Relaxed surfaces of TiGeNi (F-43m)

Miller indices refer to the conventional cell with roughly a = 5.6 Å. A slab's termination, or an adsorbate's site, needn't be the most stable one. Unless it was free, the lattice is the bulk crystal's, which may come from another functional.

A (111) slab (5 Ge, 5 Ni and 5 Ti atoms), relaxed in r2SCAN with the first 5 atoms held:
15
Lattice="3.9731 0 0 -1.9865 3.4408 0 0 0 29.2979" pbc="T T F"
Ti 0 2.294 12.216
Ge 0 0 13.838
Ni 0 2.294 14.649
Ti 1.987 1.147 15.46
Ge 0 2.294 17.082
Ge 0 2.294 7.624
Ni 1.987 1.147 8.17
Ti 0 0 8.955
Ge 1.987 1.147 10.609
Ni 0 0 11.41
Ni 1.987 1.147 17.892
Ti 0 0 18.708
Ge 1.987 1.147 20.338
Ni 0 0 21.173
Ti 0 2.294 21.838

A (100) slab (12 Ge, 12 Ni and 12 Ti atoms), relaxed in r2SCAN:
36
Lattice="5.6187 0 0 0 5.6187 0 0 0 31.5562" pbc="T T F"
Ni 1.405 4.214 7.545
Ge 2.84 0.031 8.7
Ge 5.588 2.779 8.7
Ti 5.561 0.058 8.792
Ti 2.867 2.752 8.792
Ni 1.405 1.405 10.182
Ni 4.214 4.214 10.182
Ti 2.81 0 11.561
Ge 5.617 0.002 11.568
Ti 0 2.809 11.561
Ge 2.811 2.808 11.568
Ni 4.214 1.405 12.967
Ni 1.405 4.214 12.965
Ge 2.81 0 14.374
Ge 0 2.809 14.374
Ti 2.809 2.81 14.373
Ti 0.001 5.618 14.373
Ni 1.405 1.405 15.778
Ni 4.214 4.214 15.778
Ge 0 0 17.182
Ti 2.81 0.001 17.183
Ge 2.809 2.81 17.182
Ti 5.618 2.809 17.183
Ni 4.214 1.405 18.591
Ni 1.405 4.214 18.589
Ti 0 0 19.995
Ge 0.002 2.811 19.988
Ti 2.809 2.81 19.995
Ge 2.808 5.617 19.988
Ni 1.405 1.405 21.374
Ni 4.214 4.214 21.374
Ti 0.058 2.867 22.764
Ti 2.752 5.561 22.764
Ge 2.779 2.84 22.856
Ge 0.031 5.588 22.856
Ni 4.214 1.405 24.012

A (110) slab (8 Ge, 8 Ni and 8 Ti atoms), relaxed in r2SCAN:
24
Lattice="3.9731 0 0 0 5.6187 0 0 0 28.6057" pbc="T T F"
Ni 1.987 1.385 7.443
Ge 0 2.739 7.368
Ti 0 5.585 7.398
Ge 1.987 -0.001 9.339
Ti 1.987 2.823 9.328
Ni 0 4.252 9.335
Ti 0 0.02 11.323
Ni 1.987 1.41 11.326
Ge 0 2.823 11.325
Ge 1.987 0.01 13.312
Ti 1.987 2.821 13.309
Ni 0 4.227 13.31
Ti 0 0.011 15.296
Ni 1.987 1.418 15.296
Ge 0 2.82 15.294
Ge 1.987 0.013 17.281
Ti 1.987 2.829 17.282
Ni 0 4.22 17.28
Ti 0 0.013 19.277
Ni 1.987 1.443 19.27
Ge 0 2.809 19.266
Ti 1.987 2.775 21.208
Ni 0 4.194 21.162
Ge 1.987 5.549 21.238

A (331) slab (10 Ge, 10 Ni and 10 Ti atoms), relaxed in r2SCAN with the first 12 atoms held:
30
Lattice="3.9731 0 0 1.9865 8.6591 0 0 0 26.9458" pbc="T T F"
Ge 3.973 3.646 11.217
Ni 1.987 2.279 11.539
Ti 3.973 0.911 11.862
Ge 1.987 6.836 12.506
Ni 3.973 5.469 12.828
Ti 1.987 4.102 13.151
Ge 1.987 1.367 13.795
Ni 0 0 14.117
Ti 3.973 7.292 14.44
Ge 3.973 4.557 15.084
Ni 1.987 3.19 15.406
Ti 3.973 1.823 15.729
Ge 3.973 2.482 7.59
Ni 1.987 1.287 7.787
Ti 1.987 8.505 8.074
Ge 1.987 5.864 8.673
Ni 3.973 4.537 8.921
Ti 1.987 3.206 9.241
Ge 1.987 0.428 9.956
Ni 1.987 7.742 10.267
Ti 3.973 6.364 10.558
Ge 1.987 7.763 16.391
Ni 3.973 6.411 16.688
Ti 1.987 5.024 16.995
Ge 1.987 2.225 17.662
Ni 3.973 0.893 18.021
Ti 3.973 8.159 18.324
Ge 3.973 5.41 18.933
Ni 1.987 4.068 19.16
Ti 3.973 2.772 19.449
